Relaxed point defects in Sr6YRhB6O18 (R-3)

Each is one defect in a periodic cell, named by the atoms that it adds and removes. Nearby atoms may have rearranged, and its site needn't be the most stable one. Unless it was free, the lattice is the bulk crystal's, which may come from another functional.

Si in place of one B atom (B23O72Rh4SiSr24Y4, charge -1), loosely relaxed in HSE06:
128
Lattice="-6.1157 -10.5927 0 6.1157 -10.5927 0 0 -7.0618 12.1542" pbc="T T T"
Sr 0.691 -17.171 0.301
Sr -2.849 -13.186 0.252
Sr 2.126 -12.009 0.287
O -0.356 -11.426 0.389
O -1.267 -15.476 0.533
O 1.807 -14.697 0.555
B -2.022 -6.447 0.835
B 1.485 -5.535 0.828
B 0.56 -9.085 0.851
O 0.615 -19.564 1.165
O 1.549 -4.238 1.224
O 1.678 -9.704 1.311
O -3.129 -7.054 1.309
O -4.852 -11.931 1.385
Rh 0.026 -14.156 1.544
O 4.427 -12.896 1.464
O 4.746 -10.539 1.635
O -1.248 -5.623 1.641
O -1.896 -18.589 1.697
O -0.477 -8.722 1.684
O 1.707 -6.579 1.685
O -2.97 -10.525 1.789
Si -0.714 -19.572 2.053
B 4.722 -11.842 2.228
B -4.081 -11.151 2.229
O -1.757 -13.569 2.498
O 1.302 -12.805 2.541
O 0.234 -17.117 2.721
Sr -2.177 -16.297 2.746
Sr 2.904 -14.993 2.811
Sr -0.678 -11.058 2.758
Y -0.054 -6.994 3.022
Sr 2.246 -18.963 3.273
Sr -5.377 -13.683 3.299
Sr 2.908 -9.518 3.438
O -0.477 -19.623 3.644
O 4.921 -11.935 3.575
O -4.403 -11.078 3.583
B -2.022 -13.537 3.847
B 0.541 -16.528 3.897
B 1.508 -12.568 3.88
O -3.15 -14.123 4.344
O 1.514 -11.29 4.347
O 1.806 -16.654 4.397
O -1.769 -7.462 4.406
O 1.059 -8.324 4.486
O 0.585 -5.348 4.459
Rh 0.002 -21.275 4.636
O -0.463 -15.956 4.697
O 4.603 -14.852 4.74
O 1.796 -13.623 4.726
O -1.187 -12.83 4.699
O -2.961 -17.813 4.756
O -1.638 -9.816 4.829
B -1.527 -8.528 5.238
B -0.489 -4.992 5.244
B 1.948 -7.608 5.254
O 0.514 -22.979 5.619
O -1.741 -20.845 5.597
O 1.204 -19.934 5.598
Sr -3.119 -11.604 5.825
Sr -0.722 -18.196 5.859
Sr 3.81 -12.728 5.866
Y 0.044 -14.201 5.993
Sr -3.744 -15.534 6.348
Sr 3.184 -16.679 6.365
Sr 0.527 -10.19 6.358
O -1.272 -8.3 6.593
O 1.703 -7.406 6.592
O -0.499 -5.31 6.599
B -2.049 -20.664 6.938
B 1.487 -19.752 6.942
B 0.533 -23.242 6.982
O 1.623 -18.478 7.398
O 2.892 -10.566 7.396
O 1.23 -15.465 7.451
O -1.714 -14.47 7.457
O -4.544 -13.382 7.459
O 0.547 -12.488 7.451
Rh -0.015 -7.034 7.587
O -1.228 -19.891 7.729
O -0.532 -22.879 7.776
O 1.718 -20.839 7.757
O -1.625 -16.83 7.776
O 3.196 -14.165 7.826
O -1.52 -11.341 7.797
B -1.493 -15.565 8.262
B 2.027 -14.695 8.267
B -0.503 -12.124 8.258
O 0.489 -8.783 8.527
O 4.382 -17.223 8.62
O -4.878 -16.348 8.576
Sr 3.715 -19.739 8.844
Sr -3.175 -18.645 8.777
Sr -0.605 -25.165 8.897
Y -0.037 -21.148 9.208
Sr 0.688 -17.15 9.33
Sr -2.978 -13.108 9.403
Sr 2.336 -12.05 9.386
O -1.221 -15.404 9.615
O 1.71 -14.562 9.611
O -0.481 -12.415 9.618
B -4.559 -16.152 9.912
B 0.502 -9.146 9.859
B 4.112 -17.105 9.977
O 2.935 -17.603 10.44
O -4.463 -14.894 10.388
O 1.547 -9.828 10.377
O 1.182 -22.503 10.524
O -1.777 -21.654 10.526
O 0.48 -19.393 10.492
Rh 0 -14.118 10.634
O -0.583 -8.814 10.649
O -1.744 -18.538 10.668
O -4.289 -17.258 10.695
O 3.161 -21.226 10.828
O 4.972 -16.412 10.794
O -1.607 -24.004 10.856
B -0.556 -18.836 11.259
B -1.522 -22.741 11.35
B 2.043 -21.8 11.352
O 0.476 -15.827 11.642
O -1.707 -13.657 11.643
O 1.24 -12.839 11.627
Sr 2.928 -15.123 11.833
Sr -2.222 -16.293 11.927
Sr -0.665 -11.029 11.861
Y -5.938 -17.804 11.975
